Relaxed structures from a DFT study of the Σ61 (650)[001] symmetric tilt grain boundary in fcc Cu

They can include metastable forms and reference structures, such as a clean host or a free molecule. Learned potentials proposed many of the starting structures, and made any amorphous part.

One form of the boundary (Cu218), relaxed in r2SCAN:
218
Lattice="7.1513 0 0 1.7878 13.9634 0 0 0 25.1654" pbc="T T T"
Cu 1.772 9.124 0.499
Cu 5.38 9.115 0.504
Cu 3.576 0.227 0.68
Cu 7.151 0.227 0.678
Cu 3.576 2.766 0.704
Cu 7.152 2.761 0.698
Cu 1.781 11.657 0.664
Cu 5.371 11.658 0.662
Cu 3.575 5.313 0.863
Cu 7.154 5.252 0.898
Cu 7.158 7.748 1.419
Cu 3.569 7.763 1.561
Cu 1.788 1.382 1.943
Cu 5.364 1.383 1.945
Cu 3.58 10.278 1.857
Cu 7.147 10.277 1.861
Cu 3.575 12.81 1.932
Cu 7.152 12.813 1.937
Cu 1.799 3.913 2.022
Cu 5.353 3.913 2.026
Cu 1.771 6.408 2.425
Cu 5.382 6.405 2.373
Cu 1.781 8.915 2.968
Cu 5.37 8.892 2.98
Cu 0 0 3.197
Cu 3.576 0 3.197
Cu 3.576 2.535 3.226
Cu 7.151 2.535 3.222
Cu 1.788 11.428 3.173
Cu 5.363 11.429 3.168
Cu 7.158 5.049 3.426
Cu 3.57 5.071 3.414
Cu 3.558 7.559 4.021
Cu 7.168 7.555 3.97
Cu 3.586 10.051 4.369
Cu 7.14 10.05 4.373
Cu 3.576 12.58 4.45
Cu 1.787 1.15 4.457
Cu 5.364 1.153 4.462
Cu 1.792 3.686 4.534
Cu 5.36 3.685 4.538
Cu 7.151 12.581 4.452
Cu 5.37 6.2 4.834
Cu 1.781 6.215 4.976
Cu 1.785 8.711 5.496
Cu 5.364 8.65 5.531
Cu 3.568 2.306 5.732
Cu 7.158 2.306 5.731
Cu 1.787 11.202 5.696
Cu 5.363 11.197 5.691
Cu 1.788 13.736 5.716
Cu 5.363 13.737 5.714
Cu 3.559 4.848 5.89
Cu 7.167 4.84 5.895
Cu 3.53 7.354 6.585
Cu 7.194 7.353 6.563
Cu 3.6 9.823 6.92
Cu 7.125 9.824 6.921
Cu 1.787 0.947 6.974
Cu 5.363 0.942 6.978
Cu 1.788 3.497 7.027
Cu 5.361 3.454 7.007
Cu 3.58 12.364 6.972
Cu 7.146 12.365 6.974
Cu 5.365 5.971 7.188
Cu 1.782 6.016 7.549
Cu 1.783 8.511 8.083
Cu 3.566 2.149 8.239
Cu 7.159 2.151 8.239
Cu 5.367 8.32 8.19
Cu 1.788 11.016 8.224
Cu 5.362 10.975 8.232
Cu 1.79 13.57 8.233
Cu 5.36 13.564 8.233
Cu 3.603 4.686 8.307
Cu 7.119 4.683 8.31
Cu 1.788 0.861 9.489
Cu 5.362 0.853 9.489
Cu 1.787 3.449 9.489
Cu 5.36 3.381 9.489
Cu 5.359 6.021 9.489
Cu 3.193 7.036 9.489
Cu 7.527 7.036 9.489
Cu 3.581 9.641 9.489
Cu 7.146 9.646 9.489
Cu 3.581 12.251 9.489
Cu 7.145 12.253 9.489
Cu 3.566 2.149 10.738
Cu 7.159 2.151 10.738
Cu 3.603 4.686 10.67
Cu 7.119 4.683 10.668
Cu 5.362 10.975 10.745
Cu 1.79 13.57 10.744
Cu 5.36 13.564 10.744
Cu 5.367 8.32 10.787
Cu 1.788 11.016 10.753
Cu 1.783 8.511 10.895
Cu 1.782 6.016 11.428
Cu 5.365 5.971 11.789
Cu 1.787 0.947 12.004
Cu 5.363 0.942 11.999
Cu 1.788 3.497 11.95
Cu 5.361 3.454 11.97
Cu 3.58 12.364 12.006
Cu 7.146 12.365 12.003
Cu 3.6 9.823 12.057
Cu 7.125 9.824 12.056
Cu 3.53 7.354 12.392
Cu 7.194 7.353 12.415
Cu 3.559 4.848 13.087
Cu 7.167 4.84 13.082
Cu 3.568 2.306 13.245
Cu 7.158 2.306 13.247
Cu 1.787 11.202 13.281
Cu 5.363 11.197 13.286
Cu 1.788 13.736 13.261
Cu 5.363 13.737 13.263
Cu 5.364 8.65 13.446
Cu 1.785 8.711 13.481
Cu 1.781 6.215 14.001
Cu 5.37 6.2 14.144
Cu 1.792 3.686 14.443
Cu 5.36 3.685 14.44
Cu 1.787 1.15 14.52
Cu 5.364 1.153 14.515
Cu 3.576 12.58 14.528
Cu 7.151 12.581 14.525
Cu 3.586 10.051 14.609
Cu 7.14 10.05 14.605
Cu 3.558 7.559 14.956
Cu 7.168 7.555 15.007
Cu 7.158 5.049 15.551
Cu 3.57 5.071 15.563
Cu 0 0 15.78
Cu 3.576 0 15.78
Cu 3.576 2.535 15.751
Cu 7.151 2.535 15.756
Cu 1.788 11.428 15.804
Cu 5.363 11.429 15.809
Cu 1.781 8.915 16.009
Cu 5.37 8.892 15.997
Cu 1.771 6.408 16.553
Cu 5.382 6.405 16.604
Cu 1.788 1.382 17.035
Cu 5.364 1.383 17.032
Cu 1.799 3.913 16.955
Cu 5.353 3.913 16.951
Cu 3.575 12.81 17.045
Cu 7.152 12.813 17.04
Cu 3.58 10.278 17.12
Cu 7.147 10.277 17.116
Cu 3.569 7.763 17.416
Cu 7.158 7.748 17.558
Cu 3.575 5.313 18.114
Cu 7.154 5.252 18.079
Cu 3.576 0.227 18.297
Cu 7.151 0.227 18.299
Cu 3.576 2.766 18.273
Cu 7.152 2.761 18.279
Cu 1.781 11.657 18.313
Cu 5.371 11.658 18.315
Cu 1.772 9.124 18.478
Cu 5.38 9.115 18.473
Cu 1.745 6.61 19.145
Cu 5.409 6.61 19.168
Cu 1.814 4.139 19.504
Cu 5.339 4.14 19.503
Cu 1.794 1.598 19.557
Cu 5.359 1.599 19.554
Cu 3.578 10.51 19.589
Cu 7.151 10.466 19.61
Cu 3.576 13.022 19.561
Cu 7.152 13.017 19.556
Cu 3.575 7.992 19.771
Cu 7.157 7.947 20.132
Cu 7.156 5.453 20.665
Cu 3.579 0.399 20.816
Cu 7.149 0.393 20.816
Cu 7.151 2.947 20.807
Cu 3.577 2.988 20.815
Cu 3.572 5.643 20.772
Cu 1.78 11.812 20.821
Cu 5.373 11.814 20.821
Cu 1.82 9.28 20.892
Cu 5.336 9.278 20.89
Cu 1.794 1.711 22.071
Cu 5.358 1.712 22.071
Cu 1.794 4.317 22.071
Cu 5.359 4.322 22.071
Cu 1.412 6.927 22.071
Cu 5.746 6.927 22.071
Cu 3.58 7.942 22.071
Cu 7.152 10.514 22.071
Cu 3.579 10.582 22.071
Cu 3.577 13.11 22.071
Cu 7.151 13.102 22.071
Cu 3.579 0.399 23.327
Cu 7.149 0.393 23.327
Cu 7.151 2.947 23.335
Cu 3.577 2.988 23.327
Cu 1.82 9.28 23.25
Cu 5.336 9.278 23.252
Cu 1.78 11.812 23.321
Cu 5.373 11.814 23.321
Cu 3.572 5.643 23.37
Cu 7.156 5.453 23.477
Cu 7.157 7.947 24.01
Cu 3.575 7.992 24.372
Cu 7.151 10.466 24.533
Cu 1.794 1.598 24.586
Cu 5.359 1.599 24.588
Cu 1.814 4.139 24.639
Cu 5.339 4.14 24.64
Cu 3.578 10.51 24.553
Cu 3.576 13.022 24.582
Cu 7.152 13.017 24.586
Cu 1.745 6.61 24.997
Cu 5.409 6.61 24.975

One form of the boundary (Cu198), relaxed in r2SCAN:
198
Lattice="7.1513 0 0 1.7878 13.9634 0 0 0 22.8754" pbc="T T T"
Cu 1.788 13.604 0.125
Cu 5.367 13.66 0.482
Cu 3.576 2.209 0.999
Cu 7.155 2.016 1.096
Cu 3.579 4.717 1.113
Cu 7.152 4.676 1.12
Cu 3.579 7.26 1.116
Cu 7.152 7.254 1.116
Cu 3.585 9.791 1.124
Cu 7.145 9.788 1.125
Cu 3.551 12.316 1.209
Cu 7.179 12.311 1.209
Cu 2.149 0.732 2.383
Cu 5.005 0.732 2.383
Cu 1.781 3.349 2.383
Cu 5.374 3.345 2.383
Cu 1.784 5.946 2.383
Cu 5.372 5.948 2.383
Cu 1.789 8.499 2.383
Cu 5.366 8.506 2.383
Cu 1.79 11.014 2.383
Cu 5.364 11.079 2.383
Cu 1.789 13.654 2.383
Cu 7.152 4.676 3.647
Cu 3.585 9.791 3.642
Cu 7.145 9.788 3.642
Cu 3.551 12.316 3.558
Cu 7.179 12.311 3.558
Cu 7.155 2.016 3.67
Cu 3.579 4.717 3.653
Cu 3.579 7.26 3.651
Cu 7.152 7.254 3.651
Cu 3.576 2.209 3.768
Cu 5.367 13.66 4.285
Cu 1.788 13.604 4.642
Cu 5.364 11.134 4.849
Cu 1.767 3.528 4.95
Cu 1.784 6.063 4.919
Cu 5.37 6.065 4.92
Cu 1.789 8.592 4.917
Cu 5.365 8.598 4.923
Cu 1.789 11.092 4.874
Cu 5.387 3.528 4.951
Cu 1.83 1.042 5.24
Cu 5.324 1.045 5.24
Cu 3.595 12.484 5.96
Cu 7.133 12.485 5.959
Cu 3.577 4.912 6.196
Cu 7.152 4.906 6.202
Cu 3.577 7.436 6.192
Cu 7.152 7.436 6.194
Cu 3.582 9.955 6.169
Cu 7.146 9.955 6.168
Cu 3.576 2.412 6.338
Cu 7.153 2.36 6.308
Cu 5.364 13.866 6.839
Cu 1.788 13.854 6.934
Cu 5.364 11.329 7.345
Cu 1.787 11.342 7.353
Cu 1.781 3.768 7.505
Cu 5.372 3.767 7.506
Cu 1.787 6.293 7.464
Cu 5.365 6.291 7.465
Cu 1.788 8.815 7.458
Cu 5.364 8.811 7.466
Cu 1.807 1.26 7.787
Cu 5.345 1.261 7.787
Cu 3.594 12.702 8.417
Cu 7.132 12.703 8.418
Cu 7.152 5.148 8.747
Cu 3.576 5.152 8.738
Cu 3.574 7.673 8.74
Cu 7.152 7.671 8.74
Cu 3.567 10.196 8.698
Cu 7.158 10.195 8.699
Cu 3.575 2.635 8.859
Cu 7.152 2.621 8.851
Cu 7.151 0.11 9.271
Cu 3.575 0.097 9.366
Cu 1.786 11.604 9.896
Cu 5.363 11.551 9.866
Cu 1.793 4.008 10.036
Cu 5.357 4.009 10.035
Cu 1.787 6.528 10.01
Cu 5.362 6.528 10.012
Cu 1.787 9.058 10.002
Cu 5.362 9.051 10.008
Cu 1.806 1.479 10.245
Cu 5.344 1.479 10.244
Cu 3.615 12.918 10.964
Cu 7.109 12.921 10.964
Cu 7.15 2.871 11.331
Cu 3.574 5.366 11.282
Cu 7.15 5.371 11.287
Cu 3.569 7.898 11.284
Cu 7.155 7.9 11.285
Cu 3.552 10.435 11.254
Cu 7.172 10.436 11.254
Cu 3.575 2.829 11.355
Cu 7.152 0.359 11.563
Cu 3.572 0.303 11.919
Cu 5.363 11.754 12.437
Cu 1.784 11.947 12.534
Cu 5.389 1.648 12.646
Cu 1.76 1.653 12.646
Cu 1.794 4.176 12.563
Cu 5.354 4.173 12.562
Cu 1.787 6.709 12.554
Cu 5.36 6.703 12.554
Cu 5.361 9.246 12.551
Cu 1.787 9.287 12.558
Cu 7.151 0.309 13.821
Cu 3.575 2.885 13.821
Cu 7.149 2.949 13.821
Cu 3.573 5.458 13.821
Cu 7.15 5.465 13.821
Cu 3.567 8.016 13.821
Cu 7.155 8.017 13.821
Cu 3.565 10.618 13.821
Cu 7.158 10.614 13.821
Cu 3.934 13.231 13.821
Cu 6.79 13.231 13.821
Cu 5.389 1.648 14.996
Cu 1.76 1.653 14.996
Cu 1.794 4.176 15.079
Cu 5.354 4.173 15.08
Cu 1.787 6.709 15.088
Cu 5.36 6.703 15.088
Cu 5.361 9.246 15.091
Cu 1.787 9.287 15.085
Cu 1.784 11.947 15.108
Cu 5.363 11.754 15.205
Cu 3.572 0.303 15.723
Cu 7.152 0.359 16.079
Cu 3.575 2.829 16.287
Cu 7.15 2.871 16.311
Cu 3.574 5.366 16.36
Cu 7.15 5.371 16.355
Cu 3.569 7.898 16.358
Cu 7.155 7.9 16.357
Cu 3.552 10.435 16.389
Cu 7.172 10.436 16.388
Cu 3.615 12.918 16.678
Cu 7.109 12.921 16.678
Cu 1.806 1.479 17.397
Cu 5.344 1.479 17.398
Cu 1.793 4.008 17.606
Cu 5.357 4.009 17.607
Cu 1.787 6.528 17.632
Cu 5.362 6.528 17.63
Cu 1.787 9.058 17.64
Cu 5.362 9.051 17.634
Cu 1.786 11.604 17.746
Cu 5.363 11.551 17.776
Cu 3.575 0.097 18.276
Cu 7.151 0.11 18.371
Cu 3.575 2.635 18.783
Cu 7.152 2.621 18.791
Cu 7.152 5.148 18.896
Cu 3.576 5.152 18.904
Cu 3.574 7.673 18.902
Cu 7.152 7.671 18.902
Cu 3.567 10.196 18.944
Cu 7.158 10.195 18.943
Cu 3.594 12.702 19.225
Cu 7.132 12.703 19.224
Cu 1.807 1.26 19.856
Cu 5.345 1.261 19.855
Cu 1.781 3.768 20.137
Cu 5.372 3.767 20.136
Cu 1.787 6.293 20.178
Cu 5.365 6.291 20.177
Cu 1.788 8.815 20.184
Cu 5.364 8.811 20.176
Cu 1.787 11.342 20.289
Cu 5.364 11.329 20.297
Cu 1.788 13.854 20.708
Cu 5.364 13.866 20.803
Cu 3.576 2.412 21.304
Cu 7.153 2.36 21.334
Cu 3.577 4.912 21.446
Cu 7.152 4.906 21.44
Cu 3.577 7.436 21.45
Cu 7.152 7.436 21.448
Cu 3.582 9.955 21.473
Cu 7.146 9.955 21.474
Cu 3.595 12.484 21.682
Cu 7.133 12.485 21.683
Cu 1.83 1.042 22.402
Cu 5.324 1.045 22.402
Cu 1.767 3.528 22.692
Cu 5.387 3.528 22.691
Cu 1.784 6.063 22.723
Cu 5.37 6.065 22.722
Cu 1.789 8.592 22.725
Cu 5.365 8.598 22.719
Cu 1.789 11.092 22.768
Cu 5.364 11.134 22.793

One form of the boundary (Cu110), relaxed in r2SCAN:
110
Lattice="3.5757 0 0 -1.7878 13.9634 0 0 0 25.3642" pbc="T T T"
Cu 1.788 9.025 0.478
Cu 1.788 11.556 0.648
Cu 0 0.117 0.669
Cu 0 2.645 0.696
Cu 0 5.156 0.9
Cu 0 7.662 1.492
Cu 0 10.176 1.85
Cu 1.788 1.263 1.941
Cu 0 12.7 1.934
Cu 1.788 3.787 2.025
Cu 1.788 6.301 2.383
Cu 1.788 8.807 2.975
Cu 0 2.407 3.227
Cu 1.788 11.319 3.179
Cu 1.788 13.846 3.206
Cu 0 4.939 3.397
Cu 0 7.469 3.985
Cu 0 9.945 4.395
Cu 1.788 1.029 4.477
Cu 1.788 3.554 4.53
Cu 0 12.465 4.47
Cu 1.788 6.098 4.811
Cu 1.788 8.579 5.545
Cu 1.788 11.087 5.729
Cu 1.788 13.62 5.744
Cu 0 2.184 5.75
Cu 0 4.715 5.841
Cu 0 7.276 6.56
Cu 1.788 0.841 7.011
Cu 1.788 3.355 7.028
Cu 0 9.71 6.992
Cu 0 12.264 7.013
Cu 1.788 5.851 7.141
Cu 0 2.071 8.279
Cu 0 4.599 8.279
Cu 1.788 8.257 8.279
Cu 1.788 10.929 8.279
Cu 1.788 13.504 8.279
Cu 1.788 5.851 9.416
Cu 1.788 0.841 9.546
Cu 1.788 3.355 9.529
Cu 0 12.264 9.544
Cu 0 9.71 9.565
Cu 0 7.276 9.997
Cu 0 4.715 10.716
Cu 0 2.184 10.807
Cu 1.788 11.087 10.828
Cu 1.788 13.62 10.814
Cu 1.788 8.579 11.012
Cu 1.788 6.098 11.746
Cu 1.788 3.554 12.027
Cu 1.788 1.029 12.08
Cu 0 12.465 12.087
Cu 0 9.945 12.162
Cu 0 7.469 12.572
Cu 0 4.939 13.16
Cu 0 2.407 13.33
Cu 1.788 11.319 13.378
Cu 1.788 13.846 13.351
Cu 1.788 8.807 13.583
Cu 1.788 6.301 14.174
Cu 1.788 3.787 14.532
Cu 1.788 1.263 14.616
Cu 0 12.7 14.623
Cu 0 10.176 14.707
Cu 0 7.662 15.065
Cu 0 5.156 15.657
Cu 0 0.117 15.888
Cu 0 2.645 15.861
Cu 1.788 11.556 15.91
Cu 1.788 9.025 16.079
Cu 1.788 6.494 16.667
Cu 1.788 4.019 17.077
Cu 1.788 1.498 17.152
Cu 0 10.409 17.212
Cu 0 12.934 17.159
Cu 0 7.865 17.493
Cu 0 5.384 18.227
Cu 0 0.344 18.426
Cu 0 2.876 18.411
Cu 1.788 11.78 18.433
Cu 1.788 9.248 18.523
Cu 1.788 6.688 19.242
Cu 1.788 1.7 19.695
Cu 1.788 4.254 19.674
Cu 0 10.608 19.71
Cu 0 13.122 19.693
Cu 0 8.113 19.823
Cu 0 0.46 20.961
Cu 0 3.034 20.961
Cu 0 5.707 20.961
Cu 1.788 9.365 20.961
Cu 1.788 11.892 20.961
Cu 0 8.113 22.098
Cu 1.788 1.7 22.226
Cu 1.788 4.254 22.247
Cu 0 10.608 22.211
Cu 0 13.122 22.228
Cu 1.788 6.688 22.679
Cu 1.788 9.248 23.399
Cu 0 0.344 23.496
Cu 0 2.876 23.511
Cu 1.788 11.78 23.489
Cu 0 5.384 23.694
Cu 0 7.865 24.428
Cu 0 10.409 24.709
Cu 1.788 1.498 24.769
Cu 1.788 4.019 24.844
Cu 0 12.934 24.762
Cu 1.788 6.494 25.254

One form of the boundary (Cu108), relaxed in r2SCAN:
108
Lattice="3.5757 0 0 -1.7878 13.9634 0 0 0 24.9687" pbc="T T T"
Cu 2.682 1.906 0.496
Cu 2.682 4.434 0.714
Cu -0.894 6.982 0.745
Cu -0.894 9.529 0.776
Cu -0.894 12.057 0.994
Cu 0.894 0.561 1.53
Cu 0.894 3.052 1.903
Cu 0.894 5.591 1.985
Cu 0.894 8.137 1.998
Cu 0.894 10.685 2.087
Cu 0.894 13.199 2.541
Cu 2.682 1.686 3.051
Cu 2.682 4.203 3.218
Cu 2.682 6.748 3.239
Cu -0.894 9.294 3.26
Cu -0.894 11.846 3.471
Cu 0.894 0.341 4.156
Cu 0.894 2.823 4.441
Cu 0.894 5.367 4.486
Cu 0.894 7.914 4.489
Cu 0.894 10.459 4.541
Cu 0.894 12.998 5.148
Cu 2.682 1.44 5.682
Cu 2.682 4.001 5.734
Cu 2.682 6.564 5.738
Cu -0.894 9.099 5.744
Cu -0.894 11.606 5.839
Cu 0.894 2.656 6.987
Cu 0.894 5.251 6.987
Cu 0.894 7.805 6.987
Cu 0.894 10.351 6.987
Cu -0.894 13.961 6.987
Cu -0.894 11.606 8.136
Cu 2.682 4.001 8.241
Cu 2.682 6.564 8.237
Cu -0.894 9.099 8.231
Cu 2.682 1.44 8.293
Cu 0.894 12.998 8.827
Cu 0.894 10.459 9.434
Cu 0.894 2.823 9.534
Cu 0.894 5.367 9.489
Cu 0.894 7.914 9.486
Cu 0.894 0.341 9.818
Cu -0.894 11.846 10.503
Cu 2.682 6.748 10.736
Cu -0.894 9.294 10.714
Cu 2.682 4.203 10.757
Cu 2.682 1.686 10.924
Cu 0.894 13.199 11.433
Cu 0.894 10.685 11.887
Cu 0.894 5.591 11.99
Cu 0.894 8.137 11.976
Cu 0.894 3.052 12.072
Cu 0.894 0.561 12.445
Cu -0.894 12.057 12.98
Cu -0.894 6.982 13.23
Cu -0.894 9.529 13.199
Cu 2.682 4.434 13.26
Cu 2.682 1.906 13.479
Cu 0.894 13.402 14.014
Cu 0.894 10.912 14.387
Cu 0.894 5.826 14.483
Cu 0.894 8.372 14.469
Cu 0.894 3.278 14.572
Cu 0.894 0.764 15.026
Cu -0.894 12.278 15.535
Cu 2.682 4.669 15.745
Cu -0.894 7.215 15.723
Cu -0.894 9.76 15.702
Cu 2.682 2.118 15.956
Cu 0.894 13.623 16.641
Cu 0.894 11.141 16.925
Cu 0.894 3.504 17.026
Cu 0.894 6.049 16.973
Cu 0.894 8.596 16.97
Cu 0.894 0.965 17.632
Cu 2.682 4.864 18.228
Cu -0.894 7.4 18.222
Cu -0.894 9.963 18.218
Cu -0.894 12.523 18.166
Cu 2.682 2.357 18.323
Cu 2.682 0.002 19.472
Cu 0.894 3.612 19.472
Cu 0.894 6.158 19.472
Cu 0.894 8.712 19.472
Cu 0.894 11.307 19.472
Cu 2.682 2.357 20.62
Cu 2.682 4.864 20.715
Cu -0.894 7.4 20.721
Cu -0.894 9.963 20.725
Cu -0.894 12.523 20.777
Cu 0.894 0.965 21.311
Cu 0.894 3.504 21.918
Cu 0.894 6.049 21.971
Cu 0.894 8.596 21.973
Cu 0.894 11.141 22.018
Cu 0.894 13.623 22.303
Cu 2.682 2.118 22.988
Cu 2.682 4.669 23.199
Cu -0.894 7.215 23.22
Cu -0.894 9.76 23.241
Cu -0.894 12.278 23.408
Cu 0.894 0.764 23.918
Cu 0.894 3.278 24.372
Cu 0.894 5.826 24.461
Cu 0.894 8.372 24.474
Cu 0.894 10.912 24.556
Cu 0.894 13.402 24.93

One form of the boundary (Cu100), relaxed in r2SCAN:
100
Lattice="3.5757 0 0 -1.7878 13.9634 0 0 0 23.1181" pbc="T T T"
Cu 1.788 13.484 0.01
Cu 0 1.958 1.134
Cu 0 4.625 1.134
Cu 0 7.186 1.134
Cu 0 9.702 1.134
Cu 0 12.222 1.134
Cu 1.788 13.484 2.258
Cu 1.788 3.411 2.425
Cu 1.788 5.955 2.413
Cu 1.788 8.482 2.414
Cu 1.788 10.984 2.388
Cu 1.788 0.966 2.81
Cu 0 12.351 3.558
Cu 0 4.789 3.707
Cu 0 7.309 3.699
Cu 0 9.823 3.681
Cu 0 2.28 3.853
Cu 1.788 13.752 4.549
Cu 1.788 11.197 4.888
Cu 1.788 3.656 5.036
Cu 1.788 6.168 4.986
Cu 1.788 8.681 4.977
Cu 1.788 1.174 5.372
Cu 0 12.581 5.981
Cu 0 10.06 6.224
Cu 0 5.034 6.283
Cu 0 7.548 6.27
Cu 0 2.525 6.427
Cu 0 0 6.913
Cu 1.788 11.438 7.4
Cu 1.788 8.929 7.544
Cu 1.788 3.904 7.603
Cu 1.788 6.415 7.557
Cu 1.788 1.382 7.846
Cu 0 12.79 8.454
Cu 0 5.282 8.85
Cu 0 7.795 8.841
Cu 0 10.308 8.791
Cu 0 2.766 8.939
Cu 0 0.211 9.278
Cu 1.788 11.684 9.974
Cu 1.788 4.141 10.146
Cu 1.788 6.654 10.128
Cu 1.788 9.175 10.12
Cu 1.788 1.612 10.269
Cu 0 12.997 11.017
Cu 0 2.979 11.439
Cu 0 5.482 11.413
Cu 0 8.008 11.413
Cu 0 10.552 11.401
Cu 0 0.48 11.569
Cu 1.788 1.742 12.693
Cu 1.788 4.261 12.693
Cu 1.788 6.778 12.693
Cu 1.788 9.338 12.693
Cu 1.788 12.005 12.693
Cu 0 0.48 13.817
Cu 0 2.979 13.947
Cu 0 5.482 13.973
Cu 0 8.008 13.973
Cu 0 10.552 13.984
Cu 0 12.997 14.369
Cu 1.788 1.612 15.117
Cu 1.788 4.141 15.24
Cu 1.788 6.654 15.258
Cu 1.788 9.175 15.266
Cu 1.788 11.684 15.412
Cu 0 0.211 16.108
Cu 0 2.766 16.447
Cu 0 5.282 16.536
Cu 0 7.795 16.545
Cu 0 10.308 16.595
Cu 0 12.79 16.931
Cu 1.788 1.382 17.54
Cu 1.788 3.904 17.783
Cu 1.788 6.415 17.829
Cu 1.788 8.929 17.842
Cu 1.788 11.438 17.986
Cu 0 0 18.473
Cu 0 2.525 18.959
Cu 0 5.034 19.103
Cu 0 7.548 19.116
Cu 0 10.06 19.162
Cu 0 12.581 19.405
Cu 1.788 1.174 20.014
Cu 1.788 3.656 20.35
Cu 1.788 6.168 20.4
Cu 1.788 8.681 20.409
Cu 1.788 11.197 20.498
Cu 1.788 13.752 20.837
Cu 0 2.28 21.533
Cu 0 4.789 21.679
Cu 0 7.309 21.687
Cu 0 9.823 21.705
Cu 0 12.351 21.828
Cu 1.788 0.966 22.576
Cu 1.788 3.411 22.961
Cu 1.788 5.955 22.972
Cu 1.788 8.482 22.972
Cu 1.788 10.984 22.998
